Relaxed surfaces of Ba11In6O3 (I4/mcm)

Miller indices refer to the conventional cell with roughly a = 15.6 Å, c = 11.2 Å. A slab's termination, or an adsorbate's site, needn't be the most stable one. Unless it was free, the lattice is the bulk crystal's, which may come from another functional.

A (001) slab with OH added as an adsorbate (44 Ba, 1 H, 24 In and 13 O atoms), relaxed in RPBE with the first 58 atoms held:
82
Lattice="15.8429 0 0 0 15.8429 0 0 0 26.6216" pbc="T T F"
Ba 13.605 2.033 6.699
Ba 2.033 2.237 6.699
Ba 9.954 5.684 6.699
Ba 5.684 5.889 6.699
Ba 10.159 9.954 6.699
Ba 5.889 10.159 6.699
Ba 13.81 13.605 6.699
Ba 2.237 13.81 6.699
O 0 0 6.904
O 7.921 7.921 6.904
O 4.28 3.642 7.033
O 12.201 4.28 7.033
O 3.642 11.563 7.033
O 11.563 12.201 7.033
Ba 6.03 1.891 7.175
Ba 13.951 6.03 7.175
Ba 1.891 9.813 7.175
Ba 9.813 13.951 7.175
Ba 0 0 9.386
In 8.987 1.066 9.422
In 1.066 6.856 9.422
Ba 7.921 7.921 9.386
In 14.777 8.987 9.422
In 6.856 14.777 9.422
In 3.817 0.022 9.47
Ba 11.57 3.649 9.508
In 15.821 3.817 9.47
In 7.9 4.105 9.47
Ba 3.649 4.273 9.508
In 4.105 7.943 9.47
In 11.738 7.9 9.47
Ba 12.194 11.57 9.508
In 7.943 11.738 9.47
In 0.022 12.026 9.47
Ba 4.273 12.194 9.508
In 12.026 15.821 9.47
Ba 5.929 1.993 11.773
Ba 13.85 5.929 11.773
Ba 1.993 9.914 11.773
Ba 9.914 13.85 11.773
O 0 0 12.348
Ba 2.001 2.001 12.348
Ba 13.842 2.001 12.348
O 3.961 3.961 12.348
O 11.882 3.961 12.348
Ba 5.921 5.921 12.348
Ba 9.922 5.921 12.348
O 7.921 7.921 12.348
Ba 5.921 9.922 12.348
Ba 9.922 9.922 12.348
O 3.961 11.882 12.348
O 11.882 11.882 12.348
Ba 2.001 13.842 12.348
Ba 13.842 13.842 12.348
Ba 9.914 1.993 12.923
Ba 1.993 5.929 12.923
Ba 13.85 9.914 12.923
Ba 5.929 13.85 12.923
In 11.98 0.029 14.989
In 0.045 3.876 15.016
In 7.95 4.059 14.989
In 4.045 7.876 15.016
In 11.797 7.966 15.016
In 7.893 11.784 14.989
In 15.798 11.967 15.016
In 3.863 15.814 14.989
Ba 12.225 4.304 15.142
In 14.741 6.819 15.138
In 1.102 9.023 15.138
Ba 3.618 11.539 15.142
Ba 0 0 15.193
Ba 4.251 3.671 15.164
Ba 7.921 7.921 15.193
Ba 11.592 12.172 15.164
In 6.789 1.133 15.266
In 9.054 14.71 15.266
Ba 9.582 1.66 17.276
Ba 6.261 14.183 17.276
Ba 1.475 6.446 17.568
Ba 14.368 9.397 17.568
O 0 7.921 19.021
H 0 7.921 19.991

A (001) slab with OH added as an adsorbate (44 Ba, 1 H, 24 In and 13 O atoms), relaxed in RPBE with the first 44 atoms held:
82
Lattice="15.8429 0 0 0 15.8429 0 0 0 26.6216" pbc="T T F"
Ba 9.581 1.66 6.844
Ba 1.66 6.262 6.844
Ba 14.183 9.581 6.844
Ba 6.262 14.183 6.844
Ba 0 0 8.937
In 6.804 1.117 8.871
In 14.725 6.804 8.871
Ba 7.921 7.921 8.937
In 1.117 9.039 8.871
In 9.039 14.725 8.871
Ba 4.293 3.629 8.983
Ba 12.214 4.293 8.983
Ba 3.629 11.55 8.983
Ba 11.55 12.214 8.983
In 11.983 0.041 9.126
In 0.041 3.86 9.126
In 7.962 4.062 9.126
In 4.062 7.881 9.126
In 11.781 7.962 9.126
In 7.881 11.781 9.126
In 15.802 11.983 9.126
In 3.86 15.802 9.126
Ba 9.914 1.993 11.198
Ba 1.993 5.929 11.198
Ba 13.85 9.914 11.198
Ba 5.929 13.85 11.198
O 0 0 11.773
Ba 2.001 2.001 11.773
Ba 13.842 2.001 11.773
O 3.961 3.961 11.773
O 11.882 3.961 11.773
Ba 5.921 5.921 11.773
Ba 9.922 5.921 11.773
O 7.921 7.921 11.773
Ba 5.921 9.922 11.773
Ba 9.922 9.922 11.773
O 3.961 11.882 11.773
O 11.882 11.882 11.773
Ba 2.001 13.842 11.773
Ba 13.842 13.842 11.773
Ba 5.929 1.993 12.348
Ba 13.85 5.929 12.348
Ba 1.993 9.914 12.348
Ba 9.914 13.85 12.348
Ba 11.635 3.645 14.545
In -0.001 3.804 14.483
Ba 3.663 4.245 14.498
In 7.867 11.863 14.472
In 15.782 11.891 14.473
In 12.028 0.009 14.646
In 3.779 0.111 14.621
In 4.11 7.908 14.618
Ba 12.137 11.488 14.629
Ba 4.217 12.264 14.623
In 7.869 4.159 14.726
In 14.754 8.897 14.747
In 6.847 14.836 14.719
In 9.003 1.135 14.791
In 1.11 6.792 14.797
In 11.725 7.756 14.754
Ba 7.915 8.027 14.863
Ba 15.82 15.775 14.856
Ba 1.948 9.844 16.92
Ba 9.861 13.945 16.93
Ba 5.917 1.92 16.955
O 3.558 11.651 17.034
O 11.473 12.136 17.03
Ba 14.151 5.839 17.075
O 4.165 3.821 17.201
O 12.138 4.155 17.195
O 7.964 8.951 17.187
O 0.037 14.834 17.177
Ba 6.053 10.463 17.509
Ba 13.966 13.335 17.5
Ba 1.843 2.971 17.641
Ba 10.077 5.334 17.577
Ba 5.301 5.896 17.586
Ba 10.214 9.898 17.612
Ba 2.298 13.931 17.582
Ba 13.285 2.104 17.785
O 15.282 3.724 18.639
H 15.247 3.925 19.591

A (001) slab (44 Ba, 24 In and 12 O atoms), relaxed in r2SCAN+rVV10 with the first 22 atoms held:
80
Lattice="15.3675 0 0 0 15.3675 0 0 0 26.4202" pbc="T T F"
Ba 5.759 1.925 12.952
Ba 13.443 5.759 12.952
Ba 1.925 9.608 12.952
Ba 9.608 13.443 12.952
O 0 0 13.468
Ba 1.937 1.937 13.468
Ba 13.43 1.937 13.468
O 3.842 3.842 13.468
O 11.526 3.842 13.468
Ba 5.746 5.746 13.468
Ba 9.621 5.746 13.468
O 7.684 7.684 13.468
Ba 5.746 9.621 13.468
Ba 9.621 9.621 13.468
O 3.842 11.526 13.468
O 11.526 11.526 13.468
Ba 1.937 13.43 13.468
Ba 13.43 13.43 13.468
Ba 9.608 1.925 13.984
Ba 1.925 5.759 13.984
Ba 13.443 9.608 13.984
Ba 5.759 13.443 13.984
Ba 13.215 1.954 7.953
Ba 1.954 2.152 7.953
Ba 9.638 5.531 7.953
Ba 5.531 5.73 7.953
Ba 9.836 9.638 7.953
Ba 5.73 9.836 7.953
Ba 13.413 13.215 7.953
Ba 2.152 13.413 7.953
O 0 0 8.133
O 7.684 7.684 8.133
O 4.166 3.518 8.245
O 11.849 4.166 8.245
O 3.518 11.202 8.245
O 11.202 11.849 8.245
Ba 5.896 1.788 8.341
Ba 13.579 5.896 8.341
Ba 1.788 9.472 8.341
Ba 9.472 13.579 8.341
Ba 0 0 10.636
In 8.721 1.037 10.59
In 1.037 6.647 10.59
Ba 7.684 7.684 10.636
In 14.331 8.721 10.59
In 6.647 14.331 10.59
In 3.733 0.009 10.662
Ba 11.259 3.576 10.691
In 15.359 3.733 10.662
In 7.675 3.951 10.662
Ba 3.576 4.108 10.691
In 3.951 7.692 10.662
In 11.417 7.675 10.662
Ba 11.792 11.259 10.691
In 7.692 11.417 10.662
In 0.009 11.634 10.662
Ba 4.108 11.792 10.691
In 11.634 15.359 10.662
In 11.585 0.038 16.046
In 0.038 3.782 16.046
In 7.721 3.901 16.046
In 3.901 7.646 16.046
In 11.466 7.721 16.046
In 7.646 11.466 16.046
In 15.33 11.585 16.046
In 3.782 15.33 16.046
Ba 4.144 3.54 16.212
Ba 11.828 4.144 16.212
Ba 3.54 11.224 16.212
Ba 11.224 11.828 16.212
Ba 0 0 16.314
In 6.614 1.069 16.349
In 14.298 6.614 16.349
Ba 7.684 7.684 16.314
In 1.069 8.753 16.349
In 8.753 14.298 16.349
Ba 9.339 1.655 18.343
Ba 1.655 6.029 18.343
Ba 13.713 9.339 18.343
Ba 6.029 13.713 18.343

A (110) slab (44 Ba, 24 In and 12 O atoms), relaxed in r2SCAN+rVV10 with the first 32 atoms held:
80
Lattice="12.2099 0 0 2.0536 19.8212 0 0 0 26.6665" pbc="T T F"
Ba 5.87 0.459 11.021
Ba 3.801 4.496 11.021
Ba 13.002 10.369 11.021
Ba 10.933 14.407 11.021
Ba 10.94 2.478 11.05
Ba 8.401 7.433 11.05
Ba 5.862 12.388 11.05
Ba 3.323 17.344 11.05
In 2.296 7.433 12.316
In 9.428 17.344 12.316
Ba 0.365 0.187 13.743
Ba 8.763 0.782 13.743
In 3.565 1.827 13.743
O 10.94 2.478 13.743
In 6.106 3.129 13.743
Ba 0.908 4.173 13.743
Ba 9.306 4.768 13.743
Ba 5.753 6.655 13.743
O 8.401 7.433 13.743
Ba 11.049 8.21 13.743
Ba 7.497 10.098 13.743
Ba 3.684 10.693 13.743
In 10.697 11.737 13.743
O 5.862 12.388 13.743
In 13.238 13.039 13.743
Ba 8.04 14.084 13.743
Ba 4.228 14.679 13.743
Ba 12.885 16.566 13.743
O 3.323 17.344 13.743
Ba 5.971 18.121 13.743
In 2.296 7.433 15.171
In 9.428 17.344 15.171
Ba 4.838 2.445 7.813
Ba 8.972 13.635 8.015
Ba 10.894 8.994 8.224
Ba 3.037 11.235 8.209
Ba 13.125 15.858 8.23
Ba 5.674 18.587 8.238
Ba 8.536 1.393 8.253
Ba 1.174 3.571 8.267
Ba 6.037 6.126 8.255
Ba 9.737 5.127 8.355
Ba 6.84 10.05 8.389
Ba 4.803 14.741 8.418
Ba 14.2 19.71 8.366
O 6.031 0.186 8.499
O 10.981 2.375 8.497
O 3.646 4.673 8.494
O 8.365 7.265 8.498
O 5.485 12.214 8.49
O 10.674 15.209 8.54
O 3.352 17.35 8.494
Ba 2.286 7.346 8.641
O 1.081 9.554 8.598
Ba 9.439 17.5 8.649
In 12.066 6.17 10.848
In 4.694 8.651 10.834
In 7.039 16.09 10.805
In 2.309 1.155 10.86
In 7.368 3.777 10.857
In 9.374 11.106 10.877
In 2.328 13.709 10.943
In 11.889 18.613 10.854
In 2.38 1.079 16.314
In 7.419 3.653 16.318
In 9.379 11.216 16.321
In 2.211 13.783 16.318
In 7.039 16.113 16.373
In 11.828 18.561 16.372
Ba 10.985 2.508 16.545
Ba 3.917 4.292 16.55
In 12.085 6.204 16.493
In 4.714 8.663 16.496
Ba 12.876 10.578 16.541
Ba 5.814 12.357 16.548
Ba 3.324 17.338 16.515
Ba 8.4 7.437 16.572
Ba 5.935 0.341 16.843
Ba 10.868 14.529 16.841
Ba 2.29 7.441 18.609

A (431) slab (88 Ba, 48 In and 24 O atoms), relaxed in r2SCAN+rVV10 with the first 61 atoms held:
160
Lattice="12.2099 0 0 -5.5636 36.3493 0 0 0 27.4955" pbc="T T F"
In 4.835 3.562 11.557
In 6.934 17.788 11.598
O 8.401 8.717 11.676
Ba -0.485 26.892 11.676
O 5.62 26.892 11.676
In -0.243 13.873 11.795
In 4.305 35.996 11.754
Ba 6.34 0.373 11.914
In 3.567 9.338 11.871
Ba -4.193 28.064 12.043
Ba 4.35 29.379 12.025
Ba 3.323 18.98 12.069
Ba 10.579 10.335 12.183
Ba 6.767 10.903 12.361
In -0.288 20.227 12.363
O -1.755 29.256 12.417
In 2.356 1.939 12.489
Ba 8.394 20.915 12.645
Ba 10.94 3.183 12.765
Ba 0.684 30.449 12.79
Ba 3.214 12.704 12.925
In 4.41 22.529 13.066
In 7.315 4.363 13.249
O 5.862 13.446 13.157
Ba -3.025 31.621 13.157
O 3.08 31.621 13.157
Ba 8.51 14.188 13.39
Ba 5.477 32.793 13.525
Ba 0.784 23.708 13.55
Ba 3.331 5.977 13.67
In -2.842 24.953 13.825
O -4.294 33.985 13.898
In -0.198 6.665 13.952
Ba 4.958 15.989 13.954
Ba 1.145 16.557 14.132
Ba 8.401 7.912 14.246
Ba 1.811 33.862 14.289
Ba -1.856 35.177 14.272
In 8.158 17.553 14.444
Ba 5.384 26.519 14.401
In -0.243 13.019 14.52
Ba 0 0 14.639
O 6.105 0 14.639
O 3.323 18.175 14.639
In 1.856 27.245 14.561
In 4.791 9.104 14.716
In -1.511 18.796 14.833
In 6.889 23.33 14.758
Ba 1.262 9.83 14.877
Ba 8.502 1.172 15.006
Ba 4.835 2.487 14.988
Ba -1.755 28.437 15.031
Ba 5.501 19.792 15.146
Ba 1.689 20.361 15.324
In 6.844 29.684 15.325
O 10.94 2.364 15.379
In 9.488 11.396 15.452
Ba 3.316 30.372 15.608
Ba 5.862 12.641 15.728
Ba 1.169 3.557 15.753
Ba -1.864 22.161 15.888
Ba -2.746 33.712 8.118
Ba 5.735 34.09 8.065
Ba 8.259 16.187 8.245
In 6.82 6.323 8.312
Ba 3.275 7.706 8.312
Ba -0.339 15.324 8.443
Ba 0.853 25.474 8.429
O 6.034 15.642 8.529
In 4.336 24.114 8.617
Ba 4.376 17.303 8.689
In 4.406 30.54 8.692
O -4.345 35.528 8.743
In 4.67 4.488 8.836
In 0.406 35.026 8.788
Ba 5.874 27.336 8.871
Ba 3.413 1.103 9.009
In -0.226 8.424 8.967
Ba 8.44 9.642 9.028
O -1.458 17.518 8.982
Ba -2.819 19.915 9.003
In 3.061 36.11 9.031
Ba 0.876 18.868 9.115
In -2.802 26.385 9.247
Ba 11.678 1.441 9.306
In 4.893 10.492 9.529
Ba 1.407 11.464 9.541
In 2.059 28.915 9.54
Ba 5.713 20.95 9.605
Ba 8.274 3.257 9.656
O 3.274 19.742 9.679
Ba -1.733 29.965 9.794
In 9.592 13.167 10.106
In 6.912 31.358 10.096
O 10.886 3.775 10.249
Ba 1.142 4.721 10.189
Ba 5.767 14.019 10.302
O 8.237 21.785 10.313
Ba 2.116 22.133 10.334
Ba -1.723 23.257 10.517
Ba 2.659 32.791 10.616
In 2.14 15.53 10.847
Ba 9.96 6.476 10.884
O 0.758 24.547 10.861
In -0.812 33.523 11.103
Ba 6.912 24.357 11.155
Ba -4.333 34.904 11.331
Ba 6.196 7.187 11.384
Ba 3.225 25.811 11.439
In 1.07 8.013 11.549
Ba -1.779 17.099 11.525
Ba 9.702 4.744 15.932
Ba 3.342 23.712 16.219
In 2.235 13.85 16.32
O 0.754 22.866 16.316
In -0.678 31.976 16.267
O 3.524 4.767 16.374
Ba 5.908 6.005 16.413
Ba -4.383 33.188 16.448
Ba -1.857 15.461 16.517
In 4.127 34.29 16.824
In 6.822 16.075 16.9
O 8.395 7.208 17.043
Ba 3.322 17.553 17.208
Ba -0.128 25.483 17.177
Ba -3.83 26.067 17.155
Ba -1.248 8.259 17.274
In 3.073 27.018 17.341
In 2.429 0.278 17.35
Ba 2.256 6.983 17.426
O 1.176 9.459 17.399
Ba 0.489 35.974 17.377
Ba 7.2 9.625 17.544
In -0.267 18.531 17.526
In 6.847 22.513 17.542
O -1.607 27.703 17.5
In 7.256 3.04 17.771
In 5.616 28.286 17.794
In 1.787 32.669 17.852
Ba 10.92 1.503 18.004
Ba 3.468 10.49 18.032
Ba -0.181 11.927 17.971
Ba 8.387 19.161 18.135
O 5.811 11.977 18.226
In 4.351 21.163 18.246
Ba 0.404 29.157 18.272
Ba -3.429 29.719 18.326
Ba 3.616 3.483 18.652
In -0.262 4.98 18.691
O -1.478 14.036 18.747
Ba 0.741 21.818 18.718
Ba 8.382 13.219 18.836
Ba 4.635 14.047 18.894
In -2.897 23.084 18.928
O -4.253 32.089 18.869
Ba 5.454 31.793 19.074
Ba 8.47 6.031 19.303
Ba -2.28 33.416 19.373
Ba 5.102 25.007 19.476
Ba 0.005 15.616 19.679

A (111) slab (66 Ba, 36 In and 18 O atoms), relaxed in r2SCAN+rVV10 with the first 51 atoms held:
120
Lattice="18.9781 0 0 -6.5342 17.8177 0 0 0 27.1891" pbc="T T F"
Ba 12.365 11.246 11.512
Ba 15.632 1.836 11.805
Ba 12.691 4.391 11.822
Ba 9.489 6.627 11.805
Ba 6.287 8.864 11.789
Ba 3.346 11.418 11.805
Ba -0.065 13.299 11.822
In 5.405 14.366 11.805
Ba -3.267 15.536 11.805
In 7.039 16.706 11.805
Ba -6.47 17.773 11.789
Ba 6.613 2.009 12.099
Ba 15.483 9.068 12.162
Ba 9.111 13.518 12.169
In 0.817 6.056 12.827
Ba 16.089 5.325 13.39
Ba 0.228 9.788 13.39
Ba 3.202 1.106 13.75
O 4.745 3.314 13.75
O 14.234 3.314 13.75
In 9.479 3.405 13.688
Ba 6.287 5.522 13.75
In 12.511 7.725 13.7
O 7.855 7.768 13.75
Ba 9.424 10.014 13.75
O 1.477 12.222 13.75
O 10.966 12.222 13.75
In -3.257 12.321 13.7
Ba 12.509 14.43 13.75
O -4.901 16.677 13.75
In -0.245 16.655 13.688
In 0.01 3.223 13.811
In 3.2 7.79 13.811
In 6.212 12.124 13.799
In 9.422 16.72 13.799
Ba 12.379 1.302 14.11
Ba 2.727 14.657 14.11
In 8.672 0.571 14.672
Ba 12.821 10.927 15.33
Ba 6.449 15.377 15.338
Ba 2.876 4.618 15.4
Ba 0 0 15.694
Ba 15.776 2.237 15.677
Ba 12.835 4.791 15.694
Ba 9.424 6.672 15.711
In 14.894 7.739 15.694
Ba 6.222 8.909 15.694
In -2.45 10.079 15.694
Ba 3.02 11.145 15.677
Ba -0.391 13.027 15.694
Ba -3.332 15.581 15.711
Ba 16.017 2.294 8.049
Ba 9.522 6.66 8.041
Ba 3.049 10.899 8.049
Ba -3.287 15.494 8.041
Ba 0.391 0.343 8.056
Ba 6.193 2.302 8.107
In 2.592 3.053 8.055
Ba 12.729 4.373 8.077
In 4.249 5.424 8.055
Ba 6.035 8.424 8.056
Ba -0.035 13.271 8.077
Ba -2.836 8.608 8.207
Ba 5.587 15.98 8.32
In 10.249 12.723 9.004
Ba 6.659 12.036 9.373
Ba 9.659 16.331 9.373
O 17.536 1.151 9.63
O 11.096 5.518 9.624
O 4.645 9.867 9.63
O -1.673 14.409 9.624
In 12.875 1.236 9.769
In 15.626 5.484 9.809
In -0.081 10.168 9.809
In 2.96 14.213 9.769
O 7.763 1.206 9.91
Ba 9.514 3.087 9.87
Ba 12.692 7.952 9.889
O 14.537 9.729 9.884
In 9.39 9.842 9.883
Ba -3.408 12.073 9.889
In 12.658 14.522 9.883
Ba 0.065 16.732 9.87
In 3.337 0.812 9.955
In 6.608 5.496 9.955
Ba -0.14 3.732 10.191
Ba 2.67 7.755 10.191
In -0.84 7.214 10.714
Ba 3.371 17.527 11.312
Ba 3.562 4.139 11.533
Ba 6.024 2.42 15.946
Ba 9.334 13.362 16.122
Ba -0.04 6.655 16.335
In 3.653 17.33 16.877
O 17.366 1.073 17.32
In 3.016 1.183 17.325
In 6.15 5.67 17.325
O 4.66 10.053 17.32
O 11.02 5.519 17.362
In 15.794 5.464 17.402
In -0.004 10.017 17.402
In 9.559 10.03 17.412
In 12.54 14.298 17.412
O -1.699 14.48 17.362
In 12.78 0.988 17.453
In 3.16 14.388 17.453
O 7.505 14.64 17.527
Ba 9.864 3.341 17.647
Ba -0.052 16.315 17.647
O 1.797 5.372 17.658
Ba -0.28 3.071 17.983
Ba 3.242 8.114 17.983
Ba 6.114 11.959 17.958
Ba 9.543 16.869 17.958
Ba 12.033 7.49 18.364
Ba -3.201 12.851 18.364
In 11.606 11.776 18.498
Ba -2.654 8.481 18.955
Ba 3.36 4.281 19.126
Ba 5.94 15.733 19.08

A (301) slab (66 Ba, 36 In and 18 O atoms), relaxed in r2SCAN+rVV10 with the first 48 atoms held:
120
Lattice="15.3675 0 0 7.6838 18.3863 0 0 0 29.6616" pbc="T T F"
Ba 17.292 15.521 12.191
Ba 18.919 11.844 12.29
In 14.358 17.964 12.307
In 7.696 11.768 12.454
O 15.368 2.529 12.554
In 15.379 11.677 12.653
In 6.674 5.48 12.8
Ba 11.236 11.601 12.817
Ba 9.608 7.924 12.917
Ba 13.43 8.397 13.12
Ba 17.305 8.397 13.12
Ba 5.759 8.86 13.348
In 3.732 5.063 13.706
In 11.635 5.053 13.728
Ba 15.368 5.058 13.717
O 11.526 14.252 13.717
O 19.209 14.252 13.717
Ba 9.608 1.256 14.087
Ba 1.937 1.72 14.314
Ba 13.43 1.72 14.314
Ba 5.759 2.193 14.518
In 8.693 4.637 14.634
Ba 11.816 16.902 14.617
In 7.672 16.827 14.781
O 15.368 7.588 14.881
In 15.356 16.735 14.98
In 8.693 10.539 15.127
Ba 19.499 16.66 15.144
Ba 5.759 12.982 15.243
Ba 13.43 13.456 15.447
Ba 17.305 13.456 15.447
Ba 9.608 13.919 15.674
O 3.842 0.924 16.044
O 11.526 0.924 16.044
In 11.635 10.122 16.033
Ba 15.368 10.117 16.044
In 19.1 10.112 16.055
Ba 5.759 6.315 16.414
Ba 13.43 6.778 16.641
Ba 17.305 6.778 16.641
Ba 9.608 7.252 16.845
Ba 11.236 3.574 16.944
In 6.674 9.695 16.961
In 15.379 3.499 17.108
O 15.368 12.646 17.207
In 7.696 3.407 17.307
Ba 3.552 3.332 17.471
In 6.674 15.597 17.454
Ba 16.876 15.406 7.841
Ba 11.025 2.239 8.014
In 14.421 1.242 8.334
In 13.93 13.623 8.426
O 7.638 11.045 8.593
Ba 7.536 13.345 8.632
Ba 9.345 16.954 8.617
Ba 20.776 16.585 8.774
Ba 13.469 17.134 8.862
In 11.214 13.66 9.126
In 19.189 13.304 9.194
O 11.311 4.129 9.483
Ba 17.368 9.705 9.482
Ba 5.754 9.944 9.483
Ba 9.608 10.12 9.524
O 3.861 4.114 9.7
Ba 11.628 6.543 9.706
Ba 13.44 10.272 9.889
In 16.207 12.889 10.087
O 7.573 15.956 10.145
In 8.809 0.12 10.176
Ba 5.735 2.846 10.23
In 7.64 6.83 10.313
Ba 1.76 3.224 10.355
Ba 4.018 6.379 10.375
In 15.305 6.873 10.452
Ba 13.419 3.479 10.895
Ba 9.474 3.713 11.173
In 11.628 0.226 11.275
O 11.568 9.304 11.344
O 19.061 9.343 11.31
In 11.388 18.317 11.408
Ba 15.261 0.006 11.61
Ba 13.436 14.606 11.921
Ba 21.178 14.903 12.03
Ba 9.548 15.016 11.959
Ba 9.625 0.095 17.723
Ba 5.749 0.158 17.661
Ba 9.618 18.031 17.662
Ba 13.443 0.581 17.88
Ba 15.295 15.144 18.169
In 19.073 15.253 18.372
O 3.806 5.818 18.546
O 11.475 5.844 18.504
In 11.667 14.978 18.517
Ba 9.475 11.415 18.617
Ba 13.42 11.701 18.863
In 15.324 8.268 19.323
Ba 4.024 8.818 19.438
Ba 17.134 11.951 19.423
In 7.648 8.258 19.479
Ba 5.743 12.343 19.503
In 8.832 15.029 19.598
In 16.188 2.325 19.704
O 15.289 17.755 19.683
Ba 13.474 4.862 19.933
Ba 5.708 5.199 19.969
Ba 9.693 5.199 20.04
O 19.238 11.085 20.083
Ba 11.677 8.659 20.157
O 11.33 11.057 20.311
Ba 17.376 5.469 20.401
Ba 7.607 1.735 20.569
In 11.18 1.742 20.582
In 3.93 1.907 20.563
Ba 21.219 16.394 20.908
Ba 13.116 17.002 21.09
Ba 17.087 16.672 21.197
In 13.914 1.511 21.388
In 14.459 13.96 21.419
Ba 11.051 12.973 21.754
Ba 9.227 18.233 21.929

A (211) slab (44 Ba, 24 In and 12 O atoms), relaxed in r2SCAN+rVV10 with the first 30 atoms held:
80
Lattice="12.2099 0 0 4.5927 18.414 0 0 0 27.0944" pbc="T T F"
In 14.506 16.462 11.444
Ba 10.94 10.03 11.846
Ba 3.708 5.421 11.871
Ba 8.409 1.183 12.132
Ba 5.753 14.992 12.137
In 4.88 1.818 12.517
O 6.105 6.413 12.596
Ba 12.21 6.413 12.596
O 8.401 15.62 12.596
In 7.33 11.007 12.675
Ba 3.801 11.643 13.061
Ba 11.049 16.247 13.055
Ba 1.27 2.795 13.346
Ba 8.502 7.404 13.321
In 14.506 14.777 13.748
In 9.869 3.882 14.026
O 10.94 8.413 14.058
In 12.027 12.94 14.109
Ba 7.497 17.771 14.169
Ba 4.835 8.171 14.389
Ba 6.34 4.442 14.514
Ba 15.894 18.251 14.52
Ba 13.379 9.421 14.796
Ba 8.401 14.03 14.77
In 6.104 0.681 15.136
In 2.356 5.835 15.432
O 1.27 1.206 15.52
O 3.566 10.413 15.52
Ba 9.671 10.413 15.52
In 4.776 14.991 15.608
In 7.706 6.408 8.142
Ba 12.49 10.087 8.367
In 7.132 13.997 8.436
Ba 6.338 1.638 8.473
In 5.033 5.282 8.483
Ba 8.802 10.672 8.513
Ba 3.742 14.566 8.55
Ba 9.953 0.426 8.696
O 4.182 0.81 8.828
Ba 13.637 6.181 8.978
Ba 2.549 2.343 9.529
In 10.023 7.284 9.55
In 3.354 11.114 9.502
O 10.932 11.498 9.68
In 12.128 16.512 9.662
O 8.741 2.282 9.887
Ba 8.461 17.156 9.969
In 5.998 12.035 10.193
Ba 10.884 3.668 10.381
Ba 5.791 8.371 10.551
Ba 12.908 13.168 10.627
Ba 7.348 4.512 10.938
O 1.23 4.64 10.951
Ba 9.298 13.555 11.028
In 4.756 18.384 11.125
In 2.255 8.944 11.215
In 8.573 1.896 16.018
Ba 6.028 11.314 16.008
Ba 10.819 6.89 16.236
Ba 12.829 16.366 16.401
Ba 3.436 2.59 16.526
Ba 14.517 12.663 16.688
Ba 11.784 3.125 16.844
In 7.1 7.766 16.945
In 9.277 16.812 17.02
O 8.327 12.187 17.268
In 4.799 5.824 17.398
Ba 5.779 17.982 17.558
Ba 3.537 9.194 17.924
Ba 11.032 13.343 18.022
O 13.261 14.457 18.09
O 11.037 5.196 18.181
In 12.133 9.759 18.159
In 9.96 0.496 18.298
Ba 7.129 14.15 18.317
Ba 8.587 4.782 18.487
Ba 6.494 0.787 18.795
Ba 13.083 6.102 19.055
Ba 8.527 10.231 19.053
Ba 14.721 15.506 19.56
